Relaxed structures from a DFT study of an adlayer of atomic Cl on Si-terminated PtSi(011) (axes b < a < c)

They can include metastable forms and reference structures, such as a clean host or a free molecule. Learned potentials proposed many of the starting structures, and made any amorphous part.

A slab (Cl14Pt48Si48), relaxed in rev-vdW-DF2 with the first 48 atoms held:
110
Lattice="13.2958 0 0 -5.9615 11.8844 0 0 0 25" pbc="T T F"
Si 6.135 1.099 6
Si 12.101 1.52 6
Si 1.321 4.07 6
Si 7.286 4.491 6
Si -3.494 7.041 6
Si 2.472 7.462 6
Si 4.988 10.012 6
Si -2.342 10.433 6
Pt 3.877 0.831 6.859
Pt 8.06 2.352 6.859
Pt -0.938 3.802 6.859
Pt 3.245 5.323 6.859
Pt 7.544 6.773 6.859
Pt -1.569 8.294 6.859
Pt 2.729 9.744 6.859
Pt 6.912 11.265 6.859
Pt 10.164 0.376 7.21
Pt 1.167 1.826 7.21
Pt 5.35 3.347 7.21
Pt 9.648 4.797 7.21
Pt 0.535 6.318 7.21
Pt 4.834 7.768 7.21
Pt -4.279 9.289 7.21
Pt 0.019 10.739 7.21
Si 7.906 0.108 8.069
Si 10.422 2.658 8.069
Si 3.091 3.079 8.069
Si 5.607 5.629 8.069
Si -1.723 6.051 8.069
Si 0.793 8.601 8.069
Si 6.758 9.022 8.069
Si -4.021 11.572 8.069
Si 4.608 0.151 9.099
Si 7.124 2.701 9.099
Si -0.206 3.122 9.099
Si 2.31 5.672 9.099
Si 8.275 6.093 9.099
Si -2.505 8.643 9.099
Si 3.461 9.065 9.099
Si 5.977 11.615 9.099
Pt 0.567 0.984 9.958
Pt 4.866 2.433 9.958
Pt 9.049 3.955 9.958
Pt 0.051 5.405 9.958
Pt 4.234 6.926 9.958
Pt 8.533 8.376 9.958
Pt -0.58 9.897 9.958
Pt 3.719 11.347 9.958
Pt 6.938 0.45 10.24
Pt -2.665 6.407 10.211
Pt 2.17 3.447 10.286
Pt 6.367 4.935 10.316
Pt 1.532 7.928 10.338
Pt 5.794 9.364 10.276
Pt -3.255 10.891 10.278
Pt 11.143 1.99 10.366
Si 8.884 1.677 11.136
Si 4.106 4.644 11.149
Si 6.522 7.23 11.092
Si -0.728 7.589 11.133
Si 1.729 10.23 11.123
Si 7.771 10.601 11.051
Si 2.942 1.288 11.219
Si -1.942 4.289 11.207
Si -0.562 1.298 12.247
Si 5.608 1.535 12.202
Si 0.681 4.598 12.236
Si 3.167 7.183 12.21
Si 9.193 7.616 12.249
Si -1.685 10.137 12.24
Si 4.386 10.565 12.196
Si 8.02 4.197 12.3
Pt 9.949 5.438 12.807
Pt 1.45 2.37 12.863
Pt 5.606 3.8 12.927
Pt 0.313 11.174 12.888
Pt -4.005 9.963 12.976
Pt 0.841 6.857 13.133
Pt 5.152 8.351 13.068
Pt 6.646 10.888 13.123
Pt 10.464 0.969 13.218
Pt 7.835 1.997 13.162
Pt 7.239 6.462 13.169
Pt -1.78 7.949 13.201
Pt 2.488 9.387 13.24
Pt 3.084 5.033 13.271
Pt -1.242 3.518 13.408
Pt 3.646 0.526 13.458
Si 1.246 0.275 14.063
Si 7.421 8.738 14.08
Si 0.249 9.053 14.185
Si 4.373 2.569 14.543
Si 4.522 6.559 14.503
Si 3.279 11.282 14.543
Si -0.658 5.546 14.558
Si 10.586 2.614 15.03
Cl -2.327 6.729 15.43
Cl 7.661 0.404 15.526
Cl 2.707 3.596 15.455
Cl 6.198 5.648 15.519
Cl -2.075 11.302 15.601
Cl 8.935 3.704 15.715
Cl 0.756 0.413 16.046
Cl 7.812 8.626 16.104
Cl 4.368 10.542 16.14
Cl 3.435 7.131 16.17
Cl 0.237 9.058 16.246
Cl 5.431 2.349 16.312
Cl 0.225 5.174 16.405
Cl 11.285 1.965 16.857

A slab (Cl14Pt48Si48), relaxed in rev-vdW-DF2 with the first 48 atoms held:
110
Lattice="13.2958 0 0 -5.9615 11.8844 0 0 0 25" pbc="T T F"
Si 6.135 1.099 6
Si 12.101 1.52 6
Si 1.321 4.07 6
Si 7.286 4.491 6
Si -3.494 7.041 6
Si 2.472 7.462 6
Si 4.988 10.012 6
Si -2.342 10.433 6
Pt 3.877 0.831 6.859
Pt 8.06 2.352 6.859
Pt -0.938 3.802 6.859
Pt 3.245 5.323 6.859
Pt 7.544 6.773 6.859
Pt -1.569 8.294 6.859
Pt 2.729 9.744 6.859
Pt 6.912 11.265 6.859
Pt 10.164 0.376 7.21
Pt 1.167 1.826 7.21
Pt 5.35 3.347 7.21
Pt 9.648 4.797 7.21
Pt 0.535 6.318 7.21
Pt 4.834 7.768 7.21
Pt -4.279 9.289 7.21
Pt 0.019 10.739 7.21
Si 7.906 0.108 8.069
Si 10.422 2.658 8.069
Si 3.091 3.079 8.069
Si 5.607 5.629 8.069
Si -1.723 6.051 8.069
Si 0.793 8.601 8.069
Si 6.758 9.022 8.069
Si -4.021 11.572 8.069
Si 4.608 0.151 9.099
Si 7.124 2.701 9.099
Si -0.206 3.122 9.099
Si 2.31 5.672 9.099
Si 8.275 6.093 9.099
Si -2.505 8.643 9.099
Si 3.461 9.065 9.099
Si 5.977 11.615 9.099
Pt 0.567 0.984 9.958
Pt 4.866 2.433 9.958
Pt 9.049 3.955 9.958
Pt 0.051 5.405 9.958
Pt 4.234 6.926 9.958
Pt 8.533 8.376 9.958
Pt -0.58 9.897 9.958
Pt 3.719 11.347 9.958
Pt 6.962 0.477 10.278
Pt 11.158 1.99 10.328
Pt 2.17 3.452 10.283
Pt 6.341 4.933 10.318
Pt -2.676 6.411 10.303
Pt 1.531 7.924 10.325
Pt 5.807 9.361 10.292
Pt -3.25 10.898 10.284
Si 8.906 1.674 11.148
Si 6.529 7.226 11.1
Si -0.718 7.61 11.133
Si 1.739 10.225 11.122
Si 7.783 10.597 11.062
Si 2.939 1.292 11.224
Si -1.93 4.279 11.183
Si 4.102 4.637 11.17
Si 4.405 10.48 12.148
Si -0.573 1.294 12.213
Si 5.549 1.54 12.218
Si 7.923 4.204 12.196
Si 0.757 4.654 12.226
Si 3.2 7.187 12.201
Si -1.678 10.158 12.247
Si 9.241 7.587 12.251
Pt 1.427 2.379 12.844
Pt 9.905 5.264 12.947
Pt 0.327 11.215 12.879
Pt 10.418 0.819 12.963
Pt 5.611 3.777 12.968
Pt -4.004 9.953 12.978
Pt 0.893 6.932 13.116
Pt 5.184 8.335 13.082
Pt 6.659 10.886 13.144
Pt 7.304 6.478 13.176
Pt -1.768 7.96 13.208
Pt 7.931 2.055 13.284
Pt -1.125 3.62 13.339
Pt 3.09 5.044 13.29
Pt 2.515 9.399 13.251
Pt 3.609 0.534 13.485
Si 1.207 0.308 14.086
Si 7.443 8.746 14.097
Si 0.27 9.11 14.17
Si 9.526 3.452 14.458
Si -0.603 5.683 14.529
Si 3.306 11.303 14.523
Si 4.365 2.556 14.581
Si 4.44 6.63 14.551
Cl 11.21 2.502 15.517
Cl 2.72 3.626 15.476
Cl 6.077 5.692 15.533
Cl -2.274 6.807 15.479
Cl 7.754 0.511 15.556
Cl -2.259 11.281 15.63
Cl 0.604 0.557 16.043
Cl 7.838 8.629 16.12
Cl 4.479 10.71 16.13
Cl 8.62 4.074 16.227
Cl 3.348 7.25 16.195
Cl 0.203 9.173 16.228
Cl 5.386 2.282 16.36
Cl 0.235 5.183 16.369

A slab (Cl14Pt48Si48), relaxed in rev-vdW-DF2 with the first 48 atoms held:
110
Lattice="13.2958 0 0 -5.9615 11.8844 0 0 0 25" pbc="T T F"
Si 6.135 1.099 6
Si 12.101 1.52 6
Si 1.321 4.07 6
Si 7.286 4.491 6
Si -3.494 7.041 6
Si 2.472 7.462 6
Si 4.988 10.012 6
Si -2.342 10.433 6
Pt 3.877 0.831 6.859
Pt 8.06 2.352 6.859
Pt -0.938 3.802 6.859
Pt 3.245 5.323 6.859
Pt 7.544 6.773 6.859
Pt -1.569 8.294 6.859
Pt 2.729 9.744 6.859
Pt 6.912 11.265 6.859
Pt 10.164 0.376 7.21
Pt 1.167 1.826 7.21
Pt 5.35 3.347 7.21
Pt 9.648 4.797 7.21
Pt 0.535 6.318 7.21
Pt 4.834 7.768 7.21
Pt -4.279 9.289 7.21
Pt 0.019 10.739 7.21
Si 7.906 0.108 8.069
Si 10.422 2.658 8.069
Si 3.091 3.079 8.069
Si 5.607 5.629 8.069
Si -1.723 6.051 8.069
Si 0.793 8.601 8.069
Si 6.758 9.022 8.069
Si -4.021 11.572 8.069
Si 4.608 0.151 9.099
Si 7.124 2.701 9.099
Si -0.206 3.122 9.099
Si 2.31 5.672 9.099
Si 8.275 6.093 9.099
Si -2.505 8.643 9.099
Si 3.461 9.065 9.099
Si 5.977 11.615 9.099
Pt 0.567 0.984 9.958
Pt 4.866 2.433 9.958
Pt 9.049 3.955 9.958
Pt 0.051 5.405 9.958
Pt 4.234 6.926 9.958
Pt 8.533 8.376 9.958
Pt -0.58 9.897 9.958
Pt 3.719 11.347 9.958
Pt 6.939 0.458 10.245
Pt -2.682 6.418 10.211
Pt 2.175 3.444 10.287
Pt 6.375 4.935 10.298
Pt 1.524 7.93 10.288
Pt 5.802 9.354 10.273
Pt -3.256 10.881 10.268
Pt 11.143 1.976 10.364
Si 8.886 1.676 11.134
Si -1.982 4.289 11.132
Si 6.541 7.216 11.105
Si 1.724 10.225 11.107
Si 7.782 10.582 11.053
Si 2.946 1.278 11.197
Si 4.122 4.641 11.154
Si -0.741 7.615 11.159
Si -0.526 1.233 12.217
Si 5.61 1.548 12.207
Si 0.716 4.58 12.235
Si 3.186 7.16 12.199
Si 4.381 10.537 12.192
Si 8.084 4.192 12.331
Si 9.218 7.595 12.292
Si -1.671 10.116 12.271
Pt 1.474 2.349 12.872
Pt 5.641 3.814 12.923
Pt 10.089 5.45 12.913
Pt 0.327 11.178 12.887
Pt 0.896 6.877 13.028
Pt 5.159 8.328 13.042
Pt -4.002 9.948 12.975
Pt 6.641 10.857 13.114
Pt 10.452 0.927 13.188
Pt 7.839 1.978 13.163
Pt -1.249 3.391 13.233
Pt 7.282 6.442 13.181
Pt 2.474 9.366 13.213
Pt 3.092 4.985 13.285
Pt -1.745 7.894 13.336
Pt 3.651 0.539 13.432
Si 1.261 0.241 14.059
Si -0.965 5.636 14.111
Si 7.394 8.724 14.114
Si 0.259 9.06 14.202
Si 4.234 2.656 14.492
Si 4.534 6.537 14.494
Si 3.203 11.292 14.509
Si 10.594 2.592 14.965
Cl 7.606 0.493 15.482
Cl 2.533 3.662 15.489
Cl 6.235 5.645 15.498
Cl -2.825 7.791 15.518
Cl -1.988 11.334 15.568
Cl 9.038 3.771 15.708
Cl 0.821 0.385 16.048
Cl -0.514 5.413 16.114
Cl 4.23 10.539 16.134
Cl 3.445 7.096 16.161
Cl 7.386 8.773 16.17
Cl 5.309 2.45 16.256
Cl 0.374 9.103 16.253
Cl 11.327 1.91 16.762

A slab (Cl16Pt48Si48), relaxed in rev-vdW-DF2 with the first 48 atoms held:
112
Lattice="13.2958 0 0 -5.9615 11.8844 0 0 0 25" pbc="T T F"
Si 6.135 1.099 6
Si 12.101 1.52 6
Si 1.321 4.07 6
Si 7.286 4.491 6
Si -3.494 7.041 6
Si 2.472 7.462 6
Si 4.988 10.012 6
Si -2.342 10.433 6
Pt 3.877 0.831 6.859
Pt 8.06 2.352 6.859
Pt -0.938 3.802 6.859
Pt 3.245 5.323 6.859
Pt 7.544 6.773 6.859
Pt -1.569 8.294 6.859
Pt 2.729 9.744 6.859
Pt 6.912 11.265 6.859
Pt 10.164 0.376 7.21
Pt 1.167 1.826 7.21
Pt 5.35 3.347 7.21
Pt 9.648 4.797 7.21
Pt 0.535 6.318 7.21
Pt 4.834 7.768 7.21
Pt -4.279 9.289 7.21
Pt 0.019 10.739 7.21
Si 7.906 0.108 8.069
Si 10.422 2.658 8.069
Si 3.091 3.079 8.069
Si 5.607 5.629 8.069
Si -1.723 6.051 8.069
Si 0.793 8.601 8.069
Si 6.758 9.022 8.069
Si -4.021 11.572 8.069
Si 4.608 0.151 9.099
Si 7.124 2.701 9.099
Si -0.206 3.122 9.099
Si 2.31 5.672 9.099
Si 8.275 6.093 9.099
Si -2.505 8.643 9.099
Si 3.461 9.065 9.099
Si 5.977 11.615 9.099
Pt 0.567 0.984 9.958
Pt 4.866 2.433 9.958
Pt 9.049 3.955 9.958
Pt 0.051 5.405 9.958
Pt 4.234 6.926 9.958
Pt 8.533 8.376 9.958
Pt -0.58 9.897 9.958
Pt 3.719 11.347 9.958
Pt 6.957 0.446 10.266
Pt 11.148 1.96 10.266
Pt 2.143 3.418 10.267
Pt 6.334 4.931 10.266
Pt -2.671 6.389 10.266
Pt 1.52 7.902 10.267
Pt 5.81 9.36 10.265
Pt -3.295 10.873 10.266
Si 2.872 1.285 11.149
Si 8.919 1.655 11.146
Si -1.942 4.256 11.149
Si 4.105 4.627 11.146
Si 6.54 7.227 11.148
Si -0.709 7.598 11.146
Si 1.726 10.199 11.149
Si 7.772 10.569 11.146
Si -0.419 1.29 12.226
Si 5.584 1.686 12.224
Si 8.062 4.261 12.227
Si 0.769 4.658 12.224
Si 3.248 7.232 12.227
Si 9.251 7.629 12.224
Si -1.566 10.204 12.226
Si 4.437 10.6 12.223
Pt 10.521 1.055 13.034
Pt 1.617 2.45 13.031
Pt 5.707 4.026 13.034
Pt 10.099 5.421 13.032
Pt 0.892 6.997 13.035
Pt 5.284 8.391 13.029
Pt -3.922 9.968 13.034
Pt 0.471 11.362 13.031
Pt 3.664 0.518 13.264
Pt 7.88 2.02 13.261
Pt -1.151 3.488 13.264
Pt 3.066 4.992 13.262
Pt 7.331 6.46 13.264
Pt -1.748 7.963 13.261
Pt 2.517 9.431 13.266
Pt 6.732 10.934 13.262
Si 1.384 0.206 14.185
Si 3.805 2.814 14.186
Si 9.866 3.177 14.185
Si -1.009 5.785 14.186
Si 5.051 6.149 14.185
Si 7.472 8.756 14.186
Si 0.237 9.119 14.185
Si 2.659 11.727 14.187
Cl -0.016 2.734 15.329
Cl 6.698 2.698 15.324
Cl 1.883 5.666 15.326
Cl 8.467 5.707 15.329
Cl -2.931 8.64 15.324
Cl 3.65 8.677 15.331
Cl -1.162 11.649 15.328
Cl 5.55 11.608 15.326
Cl 1.494 0.017 16.22
Cl 3.592 2.825 16.221
Cl 9.975 2.989 16.22
Cl -1.224 5.797 16.221
Cl 5.162 5.96 16.22
Cl 7.259 8.768 16.221
Cl 0.346 8.931 16.22
Cl 2.444 11.74 16.222

A slab (Cl16Pt48Si48), relaxed in rev-vdW-DF2 with the first 48 atoms held:
112
Lattice="13.2958 0 0 -5.9615 11.8844 0 0 0 25" pbc="T T F"
Si 6.135 1.099 6
Si 12.101 1.52 6
Si 1.321 4.07 6
Si 7.286 4.491 6
Si -3.494 7.041 6
Si 2.472 7.462 6
Si 4.988 10.012 6
Si -2.342 10.433 6
Pt 3.877 0.831 6.859
Pt 8.06 2.352 6.859
Pt -0.938 3.802 6.859
Pt 3.245 5.323 6.859
Pt 7.544 6.773 6.859
Pt -1.569 8.294 6.859
Pt 2.729 9.744 6.859
Pt 6.912 11.265 6.859
Pt 10.164 0.376 7.21
Pt 1.167 1.826 7.21
Pt 5.35 3.347 7.21
Pt 9.648 4.797 7.21
Pt 0.535 6.318 7.21
Pt 4.834 7.768 7.21
Pt -4.279 9.289 7.21
Pt 0.019 10.739 7.21
Si 7.906 0.108 8.069
Si 10.422 2.658 8.069
Si 3.091 3.079 8.069
Si 5.607 5.629 8.069
Si -1.723 6.051 8.069
Si 0.793 8.601 8.069
Si 6.758 9.022 8.069
Si -4.021 11.572 8.069
Si 4.608 0.151 9.099
Si 7.124 2.701 9.099
Si -0.206 3.122 9.099
Si 2.31 5.672 9.099
Si 8.275 6.093 9.099
Si -2.505 8.643 9.099
Si 3.461 9.065 9.099
Si 5.977 11.615 9.099
Pt 0.567 0.984 9.958
Pt 4.866 2.433 9.958
Pt 9.049 3.955 9.958
Pt 0.051 5.405 9.958
Pt 4.234 6.926 9.958
Pt 8.533 8.376 9.958
Pt -0.58 9.897 9.958
Pt 3.719 11.347 9.958
Pt 2.133 3.444 10.22
Pt 5.8 9.386 10.22
Pt 6.962 0.465 10.253
Pt 11.16 1.975 10.272
Pt 6.321 4.902 10.306
Pt -2.667 6.407 10.253
Pt 1.531 7.917 10.272
Pt -3.308 10.844 10.306
Si 2.872 1.303 11.138
Si 8.923 1.655 11.098
Si 4.076 4.631 11.078
Si 6.539 7.245 11.139
Si -0.706 7.597 11.097
Si 7.743 10.573 11.078
Si -1.899 4.266 11.185
Si 1.768 10.208 11.185
Si -0.483 1.296 12.269
Si 5.445 1.712 12.282
Si 7.937 4.226 12.257
Si 0.704 4.737 12.282
Si 3.184 7.239 12.27
Si 9.112 7.654 12.281
Si -1.692 10.168 12.257
Si 4.37 10.681 12.282
Pt 1.463 2.442 12.832
Pt 5.13 8.385 12.832
Pt 9.94 5.402 12.913
Pt 0.312 11.344 12.913
Pt 10.566 1.189 12.976
Pt 0.936 7.13 12.977
Pt 7.794 1.899 13.146
Pt 3.055 4.956 13.115
Pt -1.835 7.842 13.145
Pt 6.722 10.898 13.115
Pt 3.603 0.468 13.187
Pt 5.69 3.913 13.226
Pt 7.271 6.41 13.187
Pt -3.939 9.856 13.227
Pt -1.185 3.702 13.426
Pt 2.482 9.643 13.426
Si 1.339 0.278 14.026
Si 9.668 3.259 14.026
Si 5.007 6.221 14.026
Si 0.039 9.201 14.027
Si -1.329 5.901 14.582
Si 2.335 11.842 14.584
Si 4.87 3.1 15.288
Si 8.536 9.042 15.288
Cl 10.335 0.271 15.395
Cl 0.71 6.213 15.396
Cl 4.463 1.039 15.63
Cl 2.856 3.787 15.566
Cl 8.132 6.981 15.631
Cl 6.522 9.728 15.566
Cl -0.724 3.139 15.731
Cl 2.943 9.08 15.73
Cl 1.088 0.561 16.046
Cl 9.141 3.425 16.004
Cl 4.757 6.504 16.046
Cl -0.487 9.366 16.004
Cl 7.439 0.154 16.459
Cl -2.187 6.098 16.457
Cl 5.865 3.526 17.032
Cl -3.765 9.469 17.032

A slab (Cl16Pt48Si48), relaxed in rev-vdW-DF2 with the first 48 atoms held:
112
Lattice="13.2958 0 0 -5.9615 11.8844 0 0 0 25" pbc="T T F"
Si 6.135 1.099 6
Si 12.101 1.52 6
Si 1.321 4.07 6
Si 7.286 4.491 6
Si -3.494 7.041 6
Si 2.472 7.462 6
Si 4.988 10.012 6
Si -2.342 10.433 6
Pt 3.877 0.831 6.859
Pt 8.06 2.352 6.859
Pt -0.938 3.802 6.859
Pt 3.245 5.323 6.859
Pt 7.544 6.773 6.859
Pt -1.569 8.294 6.859
Pt 2.729 9.744 6.859
Pt 6.912 11.265 6.859
Pt 10.164 0.376 7.21
Pt 1.167 1.826 7.21
Pt 5.35 3.347 7.21
Pt 9.648 4.797 7.21
Pt 0.535 6.318 7.21
Pt 4.834 7.768 7.21
Pt -4.279 9.289 7.21
Pt 0.019 10.739 7.21
Si 7.906 0.108 8.069
Si 10.422 2.658 8.069
Si 3.091 3.079 8.069
Si 5.607 5.629 8.069
Si -1.723 6.051 8.069
Si 0.793 8.601 8.069
Si 6.758 9.022 8.069
Si -4.021 11.572 8.069
Si 4.608 0.151 9.099
Si 7.124 2.701 9.099
Si -0.206 3.122 9.099
Si 2.31 5.672 9.099
Si 8.275 6.093 9.099
Si -2.505 8.643 9.099
Si 3.461 9.065 9.099
Si 5.977 11.615 9.099
Pt 0.567 0.984 9.958
Pt 4.866 2.433 9.958
Pt 9.049 3.955 9.958
Pt 0.051 5.405 9.958
Pt 4.234 6.926 9.958
Pt 8.533 8.376 9.958
Pt -0.58 9.897 9.958
Pt 3.719 11.347 9.958
Pt 6.316 4.928 10.235
Pt -2.663 6.409 10.229
Pt 5.794 9.389 10.236
Pt 6.957 0.458 10.263
Pt 11.166 1.962 10.254
Pt 2.147 3.42 10.263
Pt 1.536 7.908 10.29
Pt -3.292 10.875 10.349
Si 8.934 1.645 11.083
Si -1.892 4.252 11.142
Si 6.517 7.244 11.127
Si -0.704 7.621 11.081
Si 7.755 10.568 11.06
Si 2.911 1.288 11.225
Si 4.092 4.612 11.167
Si 1.747 10.211 11.193
Si 8.004 4.221 12.237
Si -0.438 1.263 12.261
Si 5.499 1.725 12.265
Si 0.738 4.677 12.251
Si 3.132 7.215 12.267
Si 9.096 7.703 12.261
Si -1.685 10.268 12.268
Si 4.365 10.658 12.269
Pt 5.104 8.344 12.848
Pt 9.987 5.434 12.879
Pt 10.601 1.157 12.957
Pt 1.498 2.439 12.97
Pt 5.765 4.037 12.98
Pt 0.796 7.081 13.035
Pt 0.302 11.376 12.963
Pt 7.839 1.87 13.132
Pt -1.896 7.953 13.092
Pt 6.702 10.85 13.083
Pt 7.304 6.44 13.162
Pt -3.912 9.922 13.243
Pt 3.078 4.9 13.285
Pt -1.171 3.608 13.366
Pt 2.47 9.621 13.411
Pt 3.632 0.672 13.469
Si 9.692 3.253 14.002
Si 1.252 0.223 14.093
Si 5.044 6.217 14.062
Si 0.06 9.202 14.072
Si -1.233 5.882 14.184
Si 2.336 11.819 14.609
Si 3.595 2.871 14.66
Cl 1.7 5.938 15.157
Si 8.603 9.012 15.303
Cl 10.318 0.246 15.401
Cl 5.611 3.03 15.472
Cl 6.533 9.506 15.517
Cl 8.389 6.903 15.558
Cl -0.849 2.977 15.662
Cl 3.109 9.048 15.677
Cl 4.087 0.095 15.766
Cl 9.128 3.518 15.968
Cl 0.784 0.365 16.076
Cl 5.005 6.294 16.116
Cl -0.276 9.145 16.078
Cl -1.479 6.1 16.204
Cl 7.382 0.13 16.444
Cl 2.625 3.094 16.465
Cl -3.762 9.401 17.084

A slab (Cl20Pt48Si48), relaxed in rev-vdW-DF2 with the first 48 atoms held:
116
Lattice="13.2958 0 0 -5.9615 11.8844 0 0 0 25" pbc="T T F"
Si 6.135 1.099 6
Si 12.101 1.52 6
Si 1.321 4.07 6
Si 7.286 4.491 6
Si -3.494 7.041 6
Si 2.472 7.462 6
Si 4.988 10.012 6
Si -2.342 10.433 6
Pt 3.877 0.831 6.859
Pt 8.06 2.352 6.859
Pt -0.938 3.802 6.859
Pt 3.245 5.323 6.859
Pt 7.544 6.773 6.859
Pt -1.569 8.294 6.859
Pt 2.729 9.744 6.859
Pt 6.912 11.265 6.859
Pt 10.164 0.376 7.21
Pt 1.167 1.826 7.21
Pt 5.35 3.347 7.21
Pt 9.648 4.797 7.21
Pt 0.535 6.318 7.21
Pt 4.834 7.768 7.21
Pt -4.279 9.289 7.21
Pt 0.019 10.739 7.21
Si 7.906 0.108 8.069
Si 10.422 2.658 8.069
Si 3.091 3.079 8.069
Si 5.607 5.629 8.069
Si -1.723 6.051 8.069
Si 0.793 8.601 8.069
Si 6.758 9.022 8.069
Si -4.021 11.572 8.069
Si 4.608 0.151 9.099
Si 7.124 2.701 9.099
Si -0.206 3.122 9.099
Si 2.31 5.672 9.099
Si 8.275 6.093 9.099
Si -2.505 8.643 9.099
Si 3.461 9.065 9.099
Si 5.977 11.615 9.099
Pt 0.567 0.984 9.958
Pt 4.866 2.433 9.958
Pt 9.049 3.955 9.958
Pt 0.051 5.405 9.958
Pt 4.234 6.926 9.958
Pt 8.533 8.376 9.958
Pt -0.58 9.897 9.958
Pt 3.719 11.347 9.958
Pt 6.991 0.449 10.225
Pt 11.189 1.96 10.184
Pt 2.125 3.418 10.189
Pt 5.821 9.368 10.23
Pt -2.658 6.428 10.282
Pt 1.543 7.917 10.298
Pt -3.313 10.92 10.295
Pt 6.315 4.975 10.364
Si 8.963 1.642 11.071
Si -1.923 4.267 11.116
Si 4.034 4.681 11.13
Si 2.823 1.308 11.222
Si -0.694 7.613 11.204
Si 1.837 10.173 11.239
Si 7.724 10.588 11.236
Si 6.584 7.272 11.28
Si 5.493 1.596 12.116
Si -1.656 10.056 12.221
Si 7.955 4.255 12.253
Si 0.714 4.844 12.311
Si 3.319 7.257 12.291
Si 9.203 7.574 12.324
Si -0.303 1.252 12.38
Si 4.258 10.697 12.402
Pt 0.306 11.28 12.741
Pt 10.626 1.075 12.892
Pt 1.573 2.547 12.887
Pt 9.982 5.307 12.89
Pt 5.159 8.508 12.889
Pt -3.907 9.878 12.894
Pt 1.065 7.129 13.041
Pt 7.873 1.971 13.064
Pt -1.11 3.502 13.147
Pt 5.656 3.857 13.105
Pt 3.058 5.072 13.162
Pt 3.691 0.619 13.349
Pt -1.63 7.798 13.387
Pt 6.804 11.042 13.421
Pt 7.298 6.433 13.473
Pt 2.458 9.605 13.627
Si 9.866 3.101 13.997
Si 0.12 9.357 14.136
Si 4.945 2.178 14.729
Cl 2.096 3.704 15.009
Si 5.951 5.212 15.024
Cl 6.081 9.216 14.985
Cl 6.849 1.273 15.293
Cl 2.445 0.108 15.525
Cl -3.984 8.946 15.459
Si -5.681 11.857 15.527
Si -1.077 6.776 15.597
Si 8.06 7.231 15.614
Cl 1.114 7.01 15.738
Cl -0.942 4.693 15.794
Cl 4.24 6.058 15.784
Cl -0.858 10.051 15.825
Cl 9.681 2.879 16.027
Si 2.94 10.089 16
Cl 4.272 11.705 15.985
Cl -0.327 1.839 16.127
Cl 9.5 5.905 16.283
Cl 4.31 2.327 16.699
Cl 6.776 4.316 16.677
Cl 3.818 8.694 17.263
Cl 7.426 10.87 17.335
Cl 7.062 7.537 17.403
Cl 1.605 10.854 17.421
Cl -1.396 7.398 17.566

A slab (Cl20Pt48Si48), relaxed in rev-vdW-DF2 with the first 48 atoms held:
116
Lattice="13.2958 0 0 -5.9615 11.8844 0 0 0 25" pbc="T T F"
Si 6.135 1.099 6
Si 12.101 1.52 6
Si 1.321 4.07 6
Si 7.286 4.491 6
Si -3.494 7.041 6
Si 2.472 7.462 6
Si 4.988 10.012 6
Si -2.342 10.433 6
Pt 3.877 0.831 6.859
Pt 8.06 2.352 6.859
Pt -0.938 3.802 6.859
Pt 3.245 5.323 6.859
Pt 7.544 6.773 6.859
Pt -1.569 8.294 6.859
Pt 2.729 9.744 6.859
Pt 6.912 11.265 6.859
Pt 10.164 0.376 7.21
Pt 1.167 1.826 7.21
Pt 5.35 3.347 7.21
Pt 9.648 4.797 7.21
Pt 0.535 6.318 7.21
Pt 4.834 7.768 7.21
Pt -4.279 9.289 7.21
Pt 0.019 10.739 7.21
Si 7.906 0.108 8.069
Si 10.422 2.658 8.069
Si 3.091 3.079 8.069
Si 5.607 5.629 8.069
Si -1.723 6.051 8.069
Si 0.793 8.601 8.069
Si 6.758 9.022 8.069
Si -4.021 11.572 8.069
Si 4.608 0.151 9.099
Si 7.124 2.701 9.099
Si -0.206 3.122 9.099
Si 2.31 5.672 9.099
Si 8.275 6.093 9.099
Si -2.505 8.643 9.099
Si 3.461 9.065 9.099
Si 5.977 11.615 9.099
Pt 0.567 0.984 9.958
Pt 4.866 2.433 9.958
Pt 9.049 3.955 9.958
Pt 0.051 5.405 9.958
Pt 4.234 6.926 9.958
Pt 8.533 8.376 9.958
Pt -0.58 9.897 9.958
Pt 3.719 11.347 9.958
Pt 2.113 3.427 10.178
Pt 5.781 9.369 10.18
Pt 6.99 0.415 10.264
Pt 11.198 1.994 10.267
Pt -2.639 6.357 10.263
Pt 1.57 7.936 10.266
Pt 6.312 4.99 10.375
Pt -3.315 10.932 10.375
Si 8.925 1.666 11.139
Si 4.019 4.666 11.142
Si -0.704 7.607 11.137
Si 7.688 10.609 11.142
Si 2.862 1.356 11.223
Si 6.529 7.298 11.224
Si -1.817 4.221 11.281
Si 1.848 10.162 11.28
Si 5.523 1.607 12.17
Si 7.976 4.212 12.168
Si 9.191 7.551 12.171
Si -1.651 10.153 12.169
Si -0.492 1.372 12.271
Si 3.18 7.311 12.271
Si 0.52 4.778 12.517
Si 4.192 10.721 12.508
Pt 1.414 2.558 12.826
Pt 10.002 5.357 12.798
Pt 5.084 8.499 12.829
Pt 0.375 11.298 12.8
Pt 10.518 1.112 12.982
Pt 0.893 7.053 12.98
Pt 5.619 3.886 13.085
Pt -4.008 9.83 13.084
Pt 7.881 2.07 13.192
Pt 3.029 5.135 13.154
Pt -1.745 8.01 13.19
Pt 6.695 11.078 13.152
Pt 3.624 0.457 13.306
Pt 7.291 6.403 13.309
Pt -1.25 3.506 13.678
Pt 2.422 9.448 13.671
Si 9.956 2.719 14.682
Si 0.338 8.654 14.684
Si 4.615 2.195 14.773
Si 8.282 8.142 14.774
Cl 2.609 3.266 14.914
Cl 6.278 9.215 14.919
Si 5.894 5.358 14.959
Si -3.731 11.3 14.962
Cl 9.198 4.737 15.067
Cl -0.43 10.667 15.068
Cl 6.809 1.611 15.319
Cl -2.815 7.562 15.319
Cl 0.425 0.283 15.523
Cl 4.086 6.221 15.522
Si -0.671 4.095 16.018
Si 3.005 10.042 16.008
Cl 0.974 5.369 16.093
Cl 4.636 11.336 16.065
Cl 9.692 2.254 16.68
Cl 0.084 8.183 16.68
Cl 6.519 4.679 16.8
Cl -3.108 10.621 16.804
Cl 4.328 1.94 16.865
Cl 7.997 7.879 16.865
Cl -1.946 5.163 17.277
Cl 3.611 8.57 17.344
Cl 1.727 11.098 17.276
Cl -0.098 2.61 17.354
